Relaxed structures from a DFT study of 4H-SiC (P63mc) with P on 1.56% of the C sites (7.6×10²⁰ cm⁻³); periodic array of neutral dopants, site beside 4 Si (hexagonal), at the undoped r2SCAN lattice

They can include metastable forms, forms that only their symmetry keeps from distorting, and reference structures, such as a clean host or a free molecule. Many lattices were held, and may come from another functional.

A doped cell (63 C, 1 P and 64 Si atoms), relaxed in r2SCAN on the undoped crystal's lattice:
128
Lattice="0 0 10.0772 12.3113 0 0 -6.1556 10.6619 0" pbc="T T T"
Si 3.085 0.001 0.003
Si 6.148 0.001 0.003
Si 1.543 2.672 0.003
Si 4.617 2.665 0.003
Si 7.69 2.672 0.003
Si -3.077 5.331 0.001
Si 0 5.331 0.001
Si 3.074 5.324 0.003
Si 6.159 5.324 0.003
Si -1.539 7.996 0.001
C 0.026 0.015 1.841
C 9.207 0.015 1.841
C 4.617 7.966 1.841
C 3.082 0.002 1.889
C 6.152 0.002 1.889
C -1.539 2.665 1.893
C 1.542 2.668 1.889
C 4.617 2.665 1.889
C 7.691 2.668 1.889
C -3.078 5.331 1.889
C 0 5.331 1.889
C 3.078 5.327 1.889
C 6.156 5.327 1.889
C -4.617 7.997 1.893
C -1.539 7.996 1.889
C 1.54 7.997 1.893
Si 4.617 9.773 2.263
Si 0.006 1.784 2.511
Si 3.081 1.779 2.521
Si 6.153 1.779 2.521
Si 9.227 1.784 2.511
Si -1.539 4.445 2.521
Si 1.538 4.443 2.519
Si 4.617 4.439 2.521
Si 7.696 4.443 2.519
Si -3.076 7.107 2.521
Si -0.002 7.107 2.521
Si 3.075 7.099 2.511
Si 6.159 7.099 2.511
Si -4.607 9.775 2.511
Si -1.539 9.772 2.519
Si 1.53 9.775 2.511
C 0.023 1.819 4.411
C 3.083 1.78 4.416
C 6.151 1.78 4.416
C 9.21 1.819 4.411
C -1.539 4.444 4.414
C 1.535 4.445 4.413
C 4.617 4.437 4.416
C 7.699 4.445 4.413
C -3.076 7.107 4.414
C -0.002 7.107 4.414
C 3.053 7.067 4.411
C 6.18 7.067 4.411
C -4.569 9.773 4.411
C -1.539 9.769 4.413
C 1.491 9.773 4.411
P 4.617 9.773 4.418
Si 3.108 0.005 5.043
Si 6.125 0.005 5.043
Si -1.539 2.676 5.043
Si 1.558 2.69 5.043
Si 4.617 2.665 5.043
Si 7.675 2.69 5.043
Si -3.074 5.333 5.042
Si -0.003 5.333 5.042
Si 3.067 5.302 5.043
Si 6.167 5.302 5.043
Si -4.607 7.991 5.043
Si -1.539 7.992 5.042
Si 1.53 7.991 5.043
Si 0.212 0.123 5.128
Si 9.021 0.123 5.128
Si 4.617 7.751 5.128
C 3.085 0.001 6.93
C 6.148 0.001 6.93
C -1.539 2.669 6.926
C 1.543 2.671 6.93
C 4.617 2.665 6.931
C 7.69 2.671 6.93
C -3.078 5.331 6.928
C 0 5.331 6.928
C 3.075 5.324 6.93
C 6.159 5.324 6.93
C -4.614 7.995 6.926
C -1.539 7.996 6.928
C 1.536 7.995 6.926
C 0.026 0.015 6.971
C 9.208 0.015 6.971
C 4.617 7.966 6.971
Si 1.568 0.905 7.578
Si 4.617 0.889 7.565
Si 7.665 0.905 7.578
Si 10.772 0.9 7.559
Si 0.004 3.558 7.561
Si 3.078 3.554 7.565
Si 6.155 3.554 7.565
Si 9.23 3.558 7.561
Si -1.539 6.219 7.557
Si 1.537 6.214 7.561
Si 4.617 6.186 7.578
Si 7.696 6.214 7.561
Si -3.073 8.886 7.561
Si -0.005 8.886 7.561
Si 3.068 8.879 7.559
Si 6.166 8.879 7.559
C 10.772 0.892 9.445
C 3.075 8.883 9.445
C 6.159 8.883 9.445
C 1.559 0.9 9.454
C 4.617 0.89 9.456
C 7.675 0.9 9.454
C 0.001 3.553 9.455
C 3.079 3.553 9.456
C 6.154 3.553 9.456
C 9.233 3.553 9.455
C -1.539 6.219 9.453
C 1.54 6.219 9.455
C 4.617 6.197 9.454
C 7.694 6.219 9.455
C -3.078 8.886 9.455
C 0 8.886 9.455
Si 0.019 0.011 10.038
Si 9.214 0.011 10.038
Si 4.617 7.974 10.038
Si -1.539 2.668 10.076
Si -4.615 7.995 10.076
Si 1.537 7.995 10.076

A doped cell (63 C, 1 P and 64 Si atoms), relaxed in r2SCAN on the undoped crystal's lattice:
128
Lattice="0 0 10.0772 12.3113 0 0 -6.1556 10.6619 0" pbc="T T T"
Si 6.156 0 -0.001
Si 4.617 2.666 0.004
Si 7.694 2.666 0.004
Si -3.078 5.331 -0.001
Si 0 5.336 0.002
Si 3.078 5.331 -0.001
Si 6.156 5.33 0.004
Si -1.534 7.994 0.002
Si 1.534 7.994 0.002
P 0 0 1.871
C 3.126 0.003 1.886
C 6.156 0.005 1.886
C 9.186 0.003 1.886
C 1.565 2.705 1.886
C 4.619 2.667 1.892
C 7.692 2.667 1.892
C 10.746 2.705 1.886
C 0 5.335 1.89
C 3.082 5.329 1.886
C 6.156 5.329 1.892
C 9.229 5.329 1.886
C -1.536 7.995 1.89
C 1.536 7.995 1.89
C 4.596 7.954 1.886
C 7.716 7.954 1.886
Si 3.087 1.782 2.526
Si 6.156 1.781 2.523
Si 9.224 1.782 2.526
Si 4.62 4.441 2.523
Si 7.691 4.441 2.523
Si -1.552 4.47 2.52
Si 1.552 4.47 2.52
Si -3.06 7.083 2.52
Si 0 7.108 2.517
Si 3.06 7.083 2.52
Si 6.156 7.097 2.526
Si -1.509 9.77 2.52
Si 1.509 9.77 2.52
Si 0 2.018 2.6
Si -4.408 9.653 2.6
Si 4.408 9.653 2.6
C 3.077 1.776 4.419
C 6.156 1.776 4.417
C 9.234 1.776 4.419
C -1.541 4.45 4.413
C 1.541 4.45 4.413
C 4.616 4.443 4.417
C 7.695 4.443 4.417
C -3.073 7.103 4.413
C 0 7.108 4.413
C 3.073 7.103 4.413
C 6.156 7.109 4.419
C -1.532 9.772 4.413
C 1.532 9.772 4.413
C 0 1.809 4.452
C -4.589 9.758 4.452
C 4.589 9.758 4.452
Si 0 0 5.023
Si 6.156 0.001 5.044
Si 4.62 2.667 5.042
Si 7.692 2.667 5.042
Si 0 5.335 5.04
Si 3.079 5.33 5.044
Si 6.156 5.328 5.042
Si 9.232 5.33 5.044
Si -1.535 7.994 5.04
Si 1.535 7.994 5.04
Si 3.1 0.003 5.053
Si 9.211 0.003 5.053
Si 1.552 2.684 5.053
Si 10.759 2.684 5.053
Si 4.608 7.976 5.053
Si 7.704 7.976 5.053
C 0 0 6.918
C 6.156 0 6.93
C -1.545 2.679 6.927
C 1.545 2.679 6.927
C 4.618 2.666 6.929
C 7.693 2.666 6.929
C -3.078 5.331 6.93
C 0 5.333 6.928
C 3.078 5.331 6.93
C 6.156 5.329 6.929
C -4.608 7.985 6.927
C -1.538 7.996 6.928
C 1.538 7.996 6.928
C 4.608 7.985 6.927
C -3.064 10.66 6.927
C 3.064 10.66 6.927
Si 1.561 0.902 7.52
Si 10.75 0.902 7.52
Si 6.156 8.859 7.52
Si 4.624 0.892 7.563
Si 7.687 0.892 7.563
Si 0 3.559 7.558
Si 3.084 3.559 7.563
Si 6.156 3.554 7.562
Si 9.227 3.559 7.563
Si -1.539 6.219 7.56
Si 1.539 6.219 7.56
Si 4.616 6.211 7.563
Si 7.695 6.211 7.563
Si -3.073 8.882 7.558
Si 0 8.885 7.56
Si 3.073 8.882 7.558
C 1.566 0.904 9.406
C 10.745 0.904 9.406
C 6.156 8.853 9.406
C 4.62 0.89 9.454
C 7.691 0.89 9.454
C 0 3.556 9.453
C 3.081 3.556 9.454
C 6.156 3.554 9.456
C 9.23 3.556 9.454
C -1.54 6.219 9.454
C 1.54 6.219 9.454
C 4.617 6.215 9.454
C 7.695 6.215 9.454
C -3.076 8.884 9.453
C 0 8.886 9.454
C 3.076 8.884 9.453
Si 0 0 9.801
Si -1.543 2.676 10.07
Si 1.543 2.676 10.07
Si -4.61 7.988 10.07
Si 4.61 7.988 10.07
Si -3.067 10.66 10.07
Si 3.067 10.66 10.07
